Relaxed point defects in Bi25VO40 (C2)

Each is one defect in a periodic cell, named by the atoms that it adds and removes. Nearby atoms may have rearranged, and its site needn't be the most stable one. Unless it was free, the lattice is the bulk crystal's, which may come from another functional.

O in place of one V atom (Bi25O41, charge -4, atomic moments summing to 0.8 μB), loosely relaxed in r2SCAN:
66
Lattice="7.2956 -5.1398 0.0054 7.2956 5.1398 0.0054 0.0031 0 14.5606" pbc="T T T"
O 4.48 -3.113 0.009
O 10.052 -3.098 0.049
O 12.673 -1.069 0.026
Bi 14.554 -0.022 0.085
O 9.993 0.024 0.793
Bi 3.625 0.26 1.095
Bi 8.657 -1.787 1.163
Bi 8.473 1.898 1.326
O 7.297 -3.745 1.66
O 5.347 1.5 1.802
O 5.424 -1.251 1.936
Bi 4.795 -3.183 2.317
O 7.255 3.486 2.377
Bi 5.004 3.453 2.456
O 9.973 2.571 2.612
O 8.045 0.201 2.668
O 9.878 -2.396 2.754
Bi 1.106 -0.039 3.687
Bi 6.272 0.008 3.773
O 13.788 0.043 4.513
O 4.652 2.689 4.54
O 4.524 -2.577 4.604
O 7.258 -1.798 4.555
Bi 9.482 -1.812 4.937
O 7.295 1.604 5.077
Bi 9.543 1.783 5.086
O 9.118 -3.798 5.374
O 9.072 3.802 5.358
Bi 6.009 -3.18 5.965
Bi 6.041 3.239 6.003
Bi 3.767 -0.001 6.367
O 11.889 0.103 6.45
O 10.098 -1.989 7.299
O 5.099 -1.536 7.291
O 8.83 -1.128 7.336
O 4.961 1.673 7.259
O 9.791 1.87 7.283
O 2.684 -0.037 8.142
Bi 10.871 0.096 8.256
Bi 8.526 3.208 8.505
Bi 8.522 -3.265 8.682
O 12.603 1.347 9.128
O 5.464 3.795 9.231
O 7.249 1.504 9.381
Bi 5.053 1.762 9.448
Bi 4.994 -1.791 9.575
O 7.191 -1.846 10.003
O 9.866 2.628 10.008
O 9.953 -2.626 10.054
O 0.734 0.111 10.061
Bi 8.226 -0.059 10.757
Bi 13.452 -0.097 10.953
O 4.587 -2.453 11.851
O 6.444 0.183 11.851
O 4.544 2.587 11.995
O 7.252 3.365 12.001
Bi 9.515 3.427 12.084
Bi 9.751 -3.202 12.29
O 9.078 -1.274 12.664
O 9.156 1.497 12.786
O 7.18 -3.867 12.942
Bi 6.074 1.864 13.212
Bi 5.852 -1.842 13.389
Bi 10.895 0.259 13.475
O 4.566 0.02 13.794
O 1.855 -1.071 14.507

O in place of one Bi atom (Bi24O41V, charge +1), loosely relaxed in r2SCAN:
66
Lattice="7.2956 -5.1398 0.0054 7.2956 5.1398 0.0054 0.0031 0 14.5606" pbc="T T T"
O 10.077 -3.095 0.073
Bi 7.312 5.003 0.275
O 10.025 0.004 0.849
Bi 3.704 0.184 1.06
Bi 8.665 -1.837 1.236
Bi 8.48 1.79 1.347
O 7.337 -3.782 1.686
O 5.363 1.44 1.757
O 5.454 -1.289 1.923
Bi 4.78 -3.239 2.228
O 7.251 3.651 2.159
Bi 4.948 3.367 2.451
O 9.978 2.524 2.622
O 9.893 -2.501 2.819
O 8.017 0.295 2.848
Bi 6.149 -0.114 3.746
Bi 1.137 -0.201 3.83
O 7.235 -1.944 4.383
O 4.541 -2.653 4.524
O 4.855 2.523 4.461
O 13.724 -0.053 4.574
Bi 9.386 -2.014 4.939
Bi 9.805 1.679 4.967
O 8.568 3.357 5.243
O 8.656 -3.867 5.545
O 7.348 0.771 5.731
Bi 6.151 -3.326 5.796
Bi 5.892 3.338 6.055
O 11.841 -0.133 6.446
O 3.839 0.696 7.124
O 10.27 2.054 7.134
O 8.931 -0.884 7.349
V 7.459 0.039 7.284
O 4.077 2.118 7.402
O 6.229 -1.106 7.547
Bi 8.852 3.284 8.216
O 3.029 0.244 8.253
Bi 11 0.285 8.338
O 7.501 1.315 8.482
Bi 8.511 -3.239 8.71
O 5.492 -3.714 8.952
O 12.743 -1.284 9.227
Bi 5.216 -1.779 9.722
Bi 4.75 1.923 9.652
O 0.911 0.107 9.938
O 9.944 2.579 9.86
O 10.023 -2.515 10.016
O 7.327 -2.079 10.263
Bi 13.63 -0.113 10.881
Bi 8.416 -0.231 10.975
O 6.47 0.138 11.715
O 7.272 3.176 11.652
O 4.674 -2.535 11.769
Bi 9.486 3.307 11.915
O 4.508 2.508 11.956
Bi 9.693 -3.321 12.467
O 9.012 -1.351 12.726
O 9.165 1.371 12.66
O 7.308 -4.038 13.146
Bi 6.138 1.806 13.08
Bi 5.86 -1.868 13.362
Bi 10.957 0.236 13.534
O 4.613 -0.008 13.732
O 1.742 -1.116 14.414
O 4.424 -3.072 14.515
O 12.807 -1.024 14.51

O in place of one Bi atom (Bi24O41V, charge +3, atomic moments summing to 1.7 μB), loosely relaxed in r2SCAN:
66
Lattice="7.2956 -5.1398 0.0054 7.2956 5.1398 0.0054 0.0031 0 14.5606" pbc="T T T"
Bi 7.239 -5.076 0.039
O 1.663 -0.977 0.055
O 10.319 -2.891 0.21
Bi 3.842 0.073 1.117
O 10.334 0.345 1.139
O 9.378 -2.521 1.178
Bi 8.424 1.636 1.545
O 6.781 -4.226 1.864
O 5.443 -1.331 1.907
O 5.497 1.313 1.862
Bi 11.938 1.846 2.108
O 9.892 -2.791 2.407
Bi 5.137 3.288 2.514
O 9.953 2.674 2.637
O 7.277 3.181 2.834
O 8.162 0.236 3.12
Bi 0.981 -0.183 3.629
Bi 6.21 -0.197 3.721
O 4.539 -2.693 4.528
O 7.234 -2.034 4.455
O 4.631 2.575 4.522
O 13.722 0.038 4.604
Bi 9.313 -1.7 4.886
Bi 9.761 1.896 5.056
O 9.054 3.841 5.374
O 9.121 -3.687 5.558
Bi 6.065 -3.346 5.834
O 7.14 1.084 5.842
Bi 5.779 3.335 6.124
Bi 3.559 0.331 6.213
O 11.765 -0.04 6.415
O 8.745 -0.935 6.962
V 7.278 0.036 7.195
O 5.893 -0.968 7.26
O 4.293 2.121 7.293
O 10.233 2.133 7.255
O 2.713 -0.013 8.119
Bi 10.953 0.335 8.316
Bi 8.771 3.344 8.411
O 7.366 0.985 8.628
Bi 8.392 -3.328 8.738
O 5.425 -3.725 8.997
O 5.526 3.794 9.167
Bi 4.807 1.853 9.427
Bi 5.146 -1.778 9.772
O 10.014 -2.675 9.973
O 0.793 0.135 10.036
O 9.935 2.613 10.01
O 7.33 -1.961 10.151
Bi 13.496 -0.219 10.927
Bi 8.378 -0.106 10.876
O 6.472 0.188 11.693
O 4.743 -2.457 11.797
O 7.342 3.231 11.76
O 4.589 2.59 11.901
Bi 9.559 3.352 12.056
Bi 9.811 -3.191 12.175
O 9.115 -1.28 12.572
O 9.22 1.428 12.804
O 7.286 -3.881 12.958
Bi 6.17 1.86 13.113
Bi 6.02 -1.746 13.319
Bi 10.888 0.255 13.647
O 4.626 0.019 13.746
O 4.657 -3.068 14.474
O 5.654 3.965 14.463

O in place of one Bi atom (Bi24O41V, charge -1), loosely relaxed in r2SCAN:
66
Lattice="7.2956 -5.1398 0.0054 7.2956 5.1398 0.0054 0.0031 0 14.5606" pbc="T T T"
Bi 0.148 0.066 0.158
Bi 3.686 0.142 0.89
O 10.224 0.295 1.056
Bi 8.504 1.682 1.401
O 5.454 1.327 1.741
O 8.315 -2.584 1.872
O 5.279 -1.262 1.98
Bi 5.025 3.314 2.224
O 7.268 -3.488 2.299
Bi 4.707 -3.259 2.269
O 7.148 3.523 2.521
O 9.938 2.636 2.638
O 9.462 -2.813 2.737
O 8.074 0.401 3.087
Bi 6.115 -0.065 3.638
Bi 1.009 -0.112 3.702
O 4.624 2.711 4.37
O 7.147 -1.822 4.588
O 13.729 0.21 4.633
O 4.445 -2.498 4.696
Bi 9.295 -1.722 4.729
Bi 9.697 1.867 5.094
O 9.116 -3.674 5.537
O 8.875 3.758 5.455
Bi 6.014 -3.189 5.916
O 7.24 1.142 5.903
Bi 5.758 3.422 6.01
Bi 3.585 0.318 6.216
O 11.75 0 6.432
O 8.626 -0.972 7.141
O 4.324 2.126 7.164
O 5.773 -0.81 7.284
V 7.256 0.084 7.262
O 10.182 2.086 7.255
O 2.753 -0.041 8.093
Bi 11.011 0.345 8.389
Bi 8.786 3.322 8.453
Bi 8.381 -3.27 8.691
O 7.364 1.041 8.698
O 5.437 -3.607 8.884
O 5.533 3.851 9.097
Bi 4.799 1.921 9.382
O 10.041 -2.551 9.78
Bi 5.129 -1.762 9.88
O 0.837 0.127 9.978
O 10.032 2.571 9.973
O 7.346 -1.948 10.09
Bi 8.389 -0.108 10.968
Bi 13.656 -0.258 11.069
O 4.63 2.569 11.672
O 4.924 -2.693 11.806
O 6.481 0.05 11.786
O 7.393 3.107 11.751
Bi 9.839 -3.292 12.198
Bi 9.518 3.303 12.197
O 9.07 -1.403 12.593
O 7.475 -4.194 12.752
O 9.341 1.308 12.776
Bi 5.853 1.786 13.227
Bi 6.192 -1.967 13.329
O 4.749 -0.37 13.727
Bi 11.02 0.116 13.7
O 3.591 1.952 14.143
O 9.125 3.847 14.405
O 5.762 3.935 14.453
O 4.949 -3.346 14.558

O in place of one Bi atom (Bi24O41V, charge -3), loosely relaxed in r2SCAN:
66
Lattice="7.2956 -5.1398 0.0054 7.2956 5.1398 0.0054 0.0031 0 14.5606" pbc="T T T"
O 9.89 -3.241 0.011
Bi 7.33 5.005 0.016
O 12.585 -1.153 0.061
O 10.015 -0.023 0.857
Bi 3.601 0.094 0.953
Bi 8.591 -1.917 1.246
Bi 8.544 1.821 1.315
O 7.306 -3.786 1.647
O 5.38 1.414 1.701
O 5.532 -1.327 1.873
Bi 4.934 -3.296 2.205
Bi 5.046 3.356 2.347
O 7.285 3.422 2.421
O 10.074 2.513 2.584
O 9.9 -2.534 2.761
O 8.053 0.293 2.804
Bi 6.163 -0.08 3.644
Bi 1.156 -0.208 3.684
O 7.308 -1.854 4.338
O 13.777 0.099 4.426
O 4.718 2.587 4.493
O 4.609 -2.529 4.571
Bi 9.558 -1.995 4.872
Bi 9.92 1.783 5.011
O 8.723 3.474 5.226
O 8.784 -3.818 5.432
Bi 6.298 -3.26 5.729
O 7.165 0.898 5.728
Bi 5.841 3.386 6.043
O 11.959 0.107 6.296
O 8.851 -0.82 7.233
V 7.347 0.047 7.211
O 10.16 1.966 7.228
O 4.135 2.847 7.333
O 6.111 -1.116 7.448
O 2.898 0.515 8.062
Bi 11.07 0.055 8.208
Bi 8.815 3.212 8.389
O 7.281 1.212 8.485
Bi 8.412 -3.249 8.732
O 5.453 -3.757 8.995
O 3.176 -0.616 9.009
Bi 4.603 1.886 9.197
O 5.622 3.789 9.296
Bi 5.286 -1.784 9.727
O 10.002 -2.467 9.942
O 0.785 0.213 10.044
O 9.474 2.211 10.106
O 7.379 -1.971 10.252
Bi 13.505 -0.102 10.953
Bi 8.471 -0.003 10.992
O 6.506 0.297 11.678
O 4.681 -2.521 11.783
O 4.471 2.578 12.008
Bi 9.522 3.335 12.075
O 7.277 3.443 12.065
Bi 9.686 -3.261 12.307
O 9.074 -1.298 12.703
O 9.148 1.393 12.772
O 7.254 -3.822 12.93
Bi 6.017 1.812 13.179
Bi 5.971 -1.933 13.327
Bi 11 0.091 13.58
O 4.591 0 13.676
O 2.08 -1.253 14.418
O 4.657 -3.216 14.53

O in place of one Bi atom (Bi24O41V, charge -5), loosely relaxed in r2SCAN:
66
Lattice="7.2956 -5.1398 0.0054 7.2956 5.1398 0.0054 0.0031 0 14.5606" pbc="T T T"
O 9.857 -3.216 0.01
O 5.664 3.714 0.26
O 1.689 -1.058 0.39
O 9.986 -0.044 0.784
Bi 3.57 0.161 0.956
Bi 8.591 -1.815 1.262
Bi 8.485 1.97 1.359
O 7.281 -3.768 1.948
O 5.567 -1.384 1.91
O 5.454 1.331 1.872
Bi 4.978 -3.377 2.163
Bi 5.143 3.304 2.443
O 10.091 2.504 2.581
O 9.899 -2.477 2.766
O 8.103 0.133 2.773
O 7.348 3.276 2.823
Bi 6.207 -0.185 3.622
Bi 1.038 -0.004 3.563
O 4.656 -2.551 4.434
O 7.351 -1.942 4.516
O 13.823 0.13 4.591
O 4.838 2.49 4.581
Bi 9.472 -1.744 4.83
Bi 9.901 1.981 4.971
O 1.867 -1.269 5.311
O 9.265 -3.684 5.571
O 7.409 0.99 5.766
Bi 5.926 -3.285 5.963
Bi 5.984 3.312 6.112
Bi 3.644 0.25 6.341
O 11.943 -0.16 6.369
O 10.944 2.185 6.914
O 5.861 -1.008 7.037
O 8.726 -1.075 7.14
V 7.319 -0.073 7.121
O 4.561 2.096 7.267
O 2.899 0.174 8.265
Bi 10.97 0.429 8.274
Bi 8.48 -3.518 8.624
O 7.263 0.821 8.564
O 5.512 -3.712 8.861
O 12.584 -1.156 9.297
Bi 4.76 1.987 9.511
Bi 4.969 -1.822 9.7
O 7.213 -1.968 9.837
O 9.953 -2.586 9.852
O 10.301 2.033 9.889
O 0.78 0.133 10.09
Bi 8.177 -0.15 10.604
Bi 13.494 0.197 10.988
O 7.506 2.048 10.967
Bi 9.276 3.133 11.474
O 6.321 -0.138 11.651
O 4.763 -2.517 11.756
O 4.585 2.627 11.862
Bi 9.636 -3.216 12.304
O 7.361 -3.489 12.514
O 9.148 -1.193 12.547
O 7.181 3.999 12.517
Bi 6.269 1.944 12.878
O 9.292 1.631 13.016
Bi 5.977 -1.725 13.275
Bi 10.843 0.249 13.461
O 4.441 -0.05 13.659
Bi 14.506 0.05 14.426
O 4.769 -3.275 14.51

O in place of one Bi atom (Bi24O41V, charge +2, atomic moments summing to 0.9 μB), loosely relaxed in r2SCAN:
66
Lattice="7.2956 -5.1398 0.0054 7.2956 5.1398 0.0054 0.0031 0 14.5606" pbc="T T T"
O 10.062 -3.084 0.075
Bi 7.317 5.009 0.277
O 10.044 0.01 0.87
Bi 3.709 0.189 1.047
Bi 8.681 -1.82 1.235
Bi 8.496 1.807 1.34
O 7.37 -3.787 1.696
O 5.373 1.451 1.695
O 5.452 -1.253 1.93
O 7.259 3.679 2.119
Bi 4.793 -3.21 2.247
Bi 4.97 3.38 2.393
O 9.993 2.563 2.609
O 9.902 -2.482 2.828
O 8.031 0.361 2.889
Bi 6.137 -0.038 3.729
Bi 1.182 -0.112 3.765
O 7.209 -1.911 4.369
O 5.108 2.495 4.359
O 4.515 -2.615 4.549
O 13.759 0.013 4.531
Bi 9.322 -1.949 4.895
Bi 9.759 1.705 4.952
O 8.5 3.391 5.169
O 8.727 -3.837 5.497
Bi 6.114 -3.283 5.793
O 7.395 0.774 5.796
Bi 6.093 3.423 5.917
O 11.905 -0.12 6.405
O 3.749 0.667 7.058
O 10.179 1.986 7.153
V 7.443 -0.01 7.319
O 4.176 1.941 7.322
O 8.873 -0.991 7.382
O 6.14 -1.079 7.514
O 3.074 0.166 8.148
Bi 11.051 0.211 8.297
Bi 8.746 3.106 8.305
O 7.508 1.221 8.591
Bi 8.409 -3.224 8.787
O 5.495 -3.734 8.946
O 5.459 3.806 9.269
Bi 5.142 -1.823 9.745
Bi 4.739 1.922 9.804
O 9.934 2.521 9.914
O 10.001 -2.537 10.008
O 0.902 0.124 10.015
O 7.292 -2.037 10.239
Bi 13.619 -0.131 10.948
Bi 8.41 -0.182 11
O 6.448 0.176 11.699
O 7.278 3.17 11.691
O 4.687 -2.557 11.78
O 4.509 2.516 11.962
Bi 9.484 3.314 11.969
Bi 9.62 -3.321 12.501
O 8.96 -1.345 12.743
O 9.155 1.376 12.709
O 7.325 -4.02 13.148
Bi 6.123 1.802 13.13
Bi 5.862 -1.861 13.372
Bi 10.953 0.245 13.543
O 4.598 -0.011 13.714
O 1.751 -1.111 14.375
O 12.83 -1.039 14.447
O 4.453 -3.085 14.527

O in place of one Bi atom (Bi24O41V, charge -2, atomic moments summing to 0.9 μB), loosely relaxed in r2SCAN:
66
Lattice="7.2956 -5.1398 0.0054 7.2956 5.1398 0.0054 0.0031 0 14.5606" pbc="T T T"
O 10.012 -3.139 0.015
Bi 7.327 5.069 0.015
O 12.7 -1.047 0.059
O 10.022 -0.015 0.842
Bi 3.635 0.208 1.004
Bi 8.644 -1.867 1.217
Bi 8.489 1.829 1.369
O 7.338 -3.805 1.604
O 5.375 1.447 1.701
O 5.507 -1.309 1.881
Bi 4.849 -3.261 2.188
Bi 5.064 3.387 2.409
O 7.285 3.39 2.472
O 10.048 2.532 2.586
O 9.911 -2.525 2.754
O 8.046 0.251 2.791
Bi 1.183 -0.227 3.732
Bi 6.175 -0.132 3.68
O 7.298 -1.899 4.324
O 13.789 0.056 4.447
O 4.715 2.579 4.49
O 4.604 -2.575 4.559
Bi 9.542 -2.015 4.868
Bi 9.906 1.753 5.045
O 8.763 3.473 5.278
O 8.792 -3.843 5.44
Bi 6.286 -3.301 5.73
O 7.246 0.863 5.69
Bi 5.829 3.369 6.057
O 11.943 0.079 6.303
V 7.362 0.021 7.187
O 10.151 1.938 7.246
O 8.859 -0.853 7.255
O 4.127 2.804 7.344
O 6.106 -1.123 7.383
O 2.956 0.445 8.123
Bi 11.059 0.031 8.221
O 7.264 1.199 8.449
Bi 8.774 3.196 8.355
Bi 8.464 -3.293 8.731
O 5.432 -3.764 8.998
O 3.132 -0.689 9.076
Bi 4.647 1.872 9.204
O 5.649 3.792 9.258
Bi 5.327 -1.782 9.693
O 10.037 -2.499 9.956
O 0.789 0.19 10.056
O 9.386 2.199 10.099
O 7.417 -2.011 10.254
Bi 13.49 -0.1 10.926
Bi 8.458 -0.061 10.965
O 4.66 -2.482 11.742
O 6.51 0.255 11.7
O 4.508 2.591 11.995
Bi 9.481 3.339 11.967
O 7.26 3.415 12.026
Bi 9.754 -3.247 12.321
O 9.107 -1.284 12.697
O 9.164 1.41 12.768
O 7.233 -3.836 12.974
Bi 6.064 1.833 13.148
Bi 5.888 -1.868 13.326
Bi 10.957 0.192 13.542
O 4.575 0.003 13.697
O 1.924 -1.102 14.421
O 4.52 -3.108 14.513

V in place of one O atom (Bi25O39V2, charge +1, atomic moments summing to 1.7 μB), loosely relaxed in r2SCAN:
66
Lattice="7.2956 -5.1398 0.0054 7.2956 5.1398 0.0054 0.0031 0 14.5606" pbc="T T T"
O 5.689 3.984 0.077
Bi 0.237 -0.158 0.17
O 10.141 0.072 0.815
Bi 3.911 0.111 1.097
Bi 8.666 -1.654 1.241
O 10.207 2.991 1.175
O 7.045 -3.639 1.408
Bi 4.838 -3.351 1.87
O 5.464 -1.298 1.918
O 5.499 1.368 2.06
Bi 8.378 1.96 2.136
Bi 4.925 3.317 2.549
O 7.146 3.776 2.582
O 9.812 -2.536 2.8
O 8.101 -0.246 2.983
Bi 6.159 -0.407 3.824
Bi 0.945 0.122 3.874
O 4.426 -2.442 4.634
O 7.228 -2.182 4.554
O 4.628 2.707 4.636
Bi 9.389 -1.725 4.831
O 13.661 0.161 4.78
Bi 9.685 1.916 5.107
O 8.934 3.868 5.414
O 9.183 -3.676 5.668
O 7.344 1.043 5.784
Bi 5.859 -3.234 5.995
Bi 3.621 0.324 6.327
Bi 5.757 3.429 6.26
O 11.706 -0.021 6.529
O 5.892 -0.852 7.243
O 8.725 -0.879 7.325
V 7.326 0.122 7.264
O 4.324 2.114 7.365
O 10.171 2.18 7.358
O 2.767 -0.035 8.208
Bi 10.955 0.405 8.471
O 7.284 1.168 8.629
Bi 8.749 3.369 8.551
Bi 8.445 -3.233 8.69
O 5.431 -3.584 8.859
O 12.798 -1.259 9.257
Bi 4.81 1.939 9.573
Bi 5.191 -1.652 9.668
O 10.007 -2.622 10.001
O 7.321 -1.86 10.006
O 0.793 0.258 10.044
O 9.897 2.462 10.095
Bi 8.417 -0.128 10.96
Bi 13.625 -0.155 11.094
O 4.83 -2.476 11.648
O 6.43 0.152 11.613
O 7.433 3.289 11.856
Bi 2.615 -1.592 11.993
O 4.599 2.553 11.968
Bi 2.444 1.694 12.217
O 8.899 -1.506 12.523
O 7.373 -4.092 12.954
O 8.701 1.078 12.989
Bi 6.362 1.738 13.102
Bi 6.083 -1.992 13.261
Bi 11.135 -0.808 13.552
O 4.684 -0.187 13.758
V 9.877 1.767 14.18
O 11.937 1.779 14.271
O 10.389 -2.673 14.481

V in place of one O atom (Bi25O39V2, charge +3, atomic moments summing to 1.8 μB), loosely relaxed in r2SCAN:
66
Lattice="7.2956 -5.1398 0.0054 7.2956 5.1398 0.0054 0.0031 0 14.5606" pbc="T T T"
Bi 7.424 -4.735 0.088
Bi 3.609 -0.37 0.687
O 2.733 1.592 0.828
O 10.112 0.143 0.905
Bi 8.523 -1.445 1.328
Bi 8.321 2.031 1.417
Bi 12.513 -1.059 2.03
O 5.1 0.847 1.992
O 6.279 -1.753 2.065
Bi 4.641 -3.168 2.245
V 3.753 2.003 2.552
O 9.834 2.788 2.659
O 7.162 3.341 2.731
O 8.089 0.226 2.77
O 9.278 -2.416 3.025
Bi 6.2 -0.268 3.681
Bi 1.024 -0.137 3.814
O 4.314 2.419 4.401
O 4.45 -2.546 4.638
O 13.671 0.157 4.58
O 7.209 -1.935 4.835
Bi 9.702 1.82 5.058
Bi 9.328 -1.817 5.155
O 8.869 3.725 5.432
O 9.074 -3.846 5.675
Bi 5.944 -3.306 5.94
O 7.343 0.961 5.872
Bi 5.642 3.262 5.864
Bi 3.594 0.185 6.276
O 11.655 -0.179 6.354
O 4.303 2.039 7.216
O 10.167 2.028 7.201
O 5.763 -0.892 7.337
V 7.228 0.024 7.318
O 8.613 -1.013 7.48
O 2.752 -0.133 8.163
Bi 10.957 0.209 8.321
Bi 8.696 3.289 8.329
O 7.185 1.096 8.681
Bi 8.302 -3.35 8.759
O 5.403 -3.739 8.896
O 5.437 3.805 9.08
Bi 4.829 1.843 9.367
Bi 5.001 -1.837 9.688
O 9.855 2.507 9.914
O 9.952 -2.716 9.965
O 0.761 0.032 10.008
O 7.221 -2.002 10.154
Bi 8.356 -0.169 10.824
Bi 13.483 -0.241 10.962
O 7.243 3.09 11.617
O 4.628 -2.622 11.706
O 6.481 0.14 11.682
O 4.565 2.633 11.878
Bi 9.399 3.363 11.922
Bi 9.816 -3.232 12.113
O 9.106 -1.317 12.57
O 7.286 -4.046 12.694
O 9.161 1.427 12.724
Bi 5.965 -1.816 13.083
Bi 6.108 1.821 13.064
O 4.554 -0.048 13.393
Bi 10.903 0.38 13.483
O 8.867 4.034 14.373
O 4.593 -3.017 14.498
O 5.855 4.059 14.486

V in place of one O atom (Bi25O39V2, charge +5), loosely relaxed in r2SCAN:
66
Lattice="7.2956 -5.1398 0.0054 7.2956 5.1398 0.0054 0.0031 0 14.5606" pbc="T T T"
O 4.772 -2.898 0.114
V 10.366 2.024 0.226
O 12.991 -1.112 0.272
Bi 8.956 -1.876 0.851
O 10.113 0.618 1.136
O 9.683 3.323 1.147
Bi 3.911 0.175 1.182
O 7.421 -3.771 1.543
Bi 7.664 1.683 1.66
O 5.458 1.578 1.961
O 5.589 -1.093 2.142
Bi 5.578 -3.181 2.531
O 10.021 -2.48 2.619
Bi 12.261 -1.586 2.613
O 7.208 3.252 3.003
O 8.062 0.331 3.206
Bi 1.064 -0.151 3.751
Bi 6.194 -0.2 4.044
O 7.103 -2.195 4.204
O 13.688 0.21 4.445
Bi 9.451 -1.86 4.649
O 4.471 2.694 4.622
O 4.466 -2.528 4.755
Bi 9.75 1.794 5.266
O 9.123 -3.762 5.505
O 9.015 3.784 5.462
Bi 6.036 -3.32 5.937
O 7.411 1.14 5.999
Bi 3.545 0.194 6.23
Bi 5.721 3.344 6.19
O 11.755 -0.012 6.449
O 5.948 -1.003 7.04
O 8.746 -0.938 7.344
V 7.323 0.019 7.317
O 4.374 1.994 7.3
O 10.167 2.073 7.344
O 2.704 -0.087 8.134
Bi 10.98 0.226 8.409
Bi 8.661 3.339 8.389
Bi 8.448 -3.313 8.641
O 7.154 0.892 8.808
O 5.427 -3.727 8.957
O 5.506 3.808 9.073
Bi 4.758 1.899 9.435
Bi 5.089 -1.772 9.609
O 9.991 -2.489 9.832
O 0.86 0.12 10.016
O 9.837 2.519 9.969
O 7.249 -1.993 10.057
Bi 8.343 -0.276 10.731
Bi 13.549 -0.14 10.948
O 4.611 -2.264 11.674
O 6.502 0.135 11.716
O 7.312 3.169 11.687
Bi 9.548 3.477 11.813
Bi 9.558 -3.424 12.153
O 4.433 2.628 12.265
O 8.896 -1.459 12.525
O 7.251 -4.054 12.783
Bi 6.08 -1.789 13.124
Bi 6.211 1.767 13.094
O 9.496 1.856 13.261
Bi 11.22 -0.733 13.61
O 4.851 -0.017 13.876
O 2.309 1.427 14.389
Bi 0.358 -0.072 14.536

V in place of one O atom (Bi25O39V2, charge +7), loosely relaxed in r2SCAN:
66
Lattice="7.2956 -5.1398 0.0054 7.2956 5.1398 0.0054 0.0031 0 14.5606" pbc="T T T"
O 10.037 -3.089 0.024
O 10 -0.048 0.814
Bi 8.702 -1.754 1.232
Bi 3.634 0.679 1.466
Bi 7.973 1.64 1.5
O 9.93 2.962 1.558
O 7.156 -3.891 1.661
O 5.505 1.637 1.69
O 5.572 -1.234 2.084
Bi 5.146 -3.248 2.366
O 10.004 -2.55 2.733
Bi 5.163 3.521 2.712
O 8.164 0.121 2.949
O 7.345 3.147 2.915
Bi 1.052 -0.182 3.794
Bi 6.283 -0.303 3.919
O 7.313 -2.141 4.417
O 13.675 0.055 4.493
O 4.562 -2.589 4.629
O 4.661 2.546 4.583
Bi 9.524 -1.898 4.835
Bi 9.783 1.77 5.188
O 9.034 3.728 5.478
O 1.879 1.31 5.562
Bi 6.09 -3.354 5.889
O 7.515 0.974 5.925
Bi 5.761 3.291 6.235
Bi 3.617 0.176 6.278
O 11.727 -0.127 6.413
O 5.957 -1.073 7.088
V 7.346 -0.069 7.294
O 4.337 2 7.326
O 10.216 2.015 7.271
O 8.757 -1.06 7.418
O 2.708 -0.117 8.16
Bi 8.685 3.288 8.232
Bi 10.93 0.158 8.339
Bi 8.442 -3.327 8.708
O 7.173 0.881 8.746
O 5.423 -3.81 8.992
O 5.489 3.779 9.121
Bi 4.731 1.858 9.489
Bi 5.08 -1.835 9.623
O 9.975 -2.57 9.931
O 9.729 2.489 9.936
O 0.792 0.043 10.052
O 7.23 -1.965 10.155
Bi 8.205 -0.117 10.699
Bi 13.401 -0.099 10.815
Bi 2.08 -1.398 11.567
O 4.689 -2.356 11.679
O 6.401 0.257 11.756
O 7.256 3.265 11.782
O 4.436 2.831 12.027
Bi 9.667 -3.122 12.301
O 8.897 -1.197 12.64
O 7.237 -3.745 12.896
Bi 6.173 -1.791 13.052
Bi 6.073 2.054 13.082
O 9.435 2.327 13.424
Bi 11.02 -0.075 13.555
O 3.81 -0.584 14.071
O 12.857 -0.949 14.433
O 4.702 -3.196 14.499
V 3.292 -2.161 14.515
Bi 0.138 0.028 14.507

V in place of one O atom (Bi25O39V2, charge -1, atomic moments summing to 1.7 μB), loosely relaxed in r2SCAN:
66
Lattice="7.2956 -5.1398 0.0054 7.2956 5.1398 0.0054 0.0031 0 14.5606" pbc="T T T"
O 4.775 -3.301 0.017
Bi 3.568 -0.173 0.913
O 10.163 -0.117 0.922
Bi 8.823 -2.266 1.372
Bi 8.537 1.729 1.441
O 7.294 -3.935 1.718
O 5.774 -1.215 1.759
Bi 12.146 -1.154 2.149
Bi 5.082 -3.204 2.226
O 4.804 1.18 2.192
O 7.166 3.382 2.274
O 10.044 2.591 2.612
O 8.12 0.367 3.18
V 3.532 2.035 3.337
Bi 0.957 -0.19 3.481
Bi 6.113 -0.12 3.617
O 7.201 -2.145 4.264
O 13.709 0.124 4.558
O 5.042 2.226 4.612
Bi 9.204 -1.371 4.735
O 4.526 -2.396 4.76
O 2.377 1.561 4.963
Bi 9.794 1.956 5.067
O 8.954 3.846 5.363
Bi 6.096 -3.271 5.823
Bi 3.756 0.336 6.235
O 7.463 1.194 6.154
Bi 5.873 3.348 6.16
O 11.81 -0.018 6.42
O 4.399 2.126 7.301
O 10.256 2.16 7.266
O 5.86 -0.775 7.411
V 7.287 0.199 7.542
O 8.662 -0.8 7.808
O 2.673 0.085 8.04
Bi 11.002 0.357 8.35
Bi 8.797 3.406 8.397
Bi 8.379 -3.181 8.708
O 7.181 1.237 8.928
O 5.462 -3.63 8.964
O 5.485 3.838 9.213
Bi 4.75 1.91 9.527
O 9.986 -2.509 9.88
Bi 5.098 -1.765 9.891
O 0.818 0.146 9.958
O 9.975 2.65 9.97
O 7.295 -2.04 10.238
Bi 8.436 -0.201 10.912
Bi 13.587 -0.115 10.98
O 6.526 0.057 11.737
O 4.756 -2.622 11.845
O 4.537 2.433 11.895
O 7.289 3.28 11.908
Bi 9.504 3.268 12.169
Bi 9.644 -3.414 12.265
O 9.15 -1.403 12.626
O 9.205 1.276 12.688
O 7.377 -3.996 12.78
Bi 6.039 1.694 13.152
Bi 6.105 -1.955 13.367
Bi 10.949 0.044 13.549
O 4.675 -0.153 13.65
O 9.017 3.626 14.431
O 2.562 1.549 14.451
O 5.167 3.604 14.547
Bi 7.196 4.892 14.553
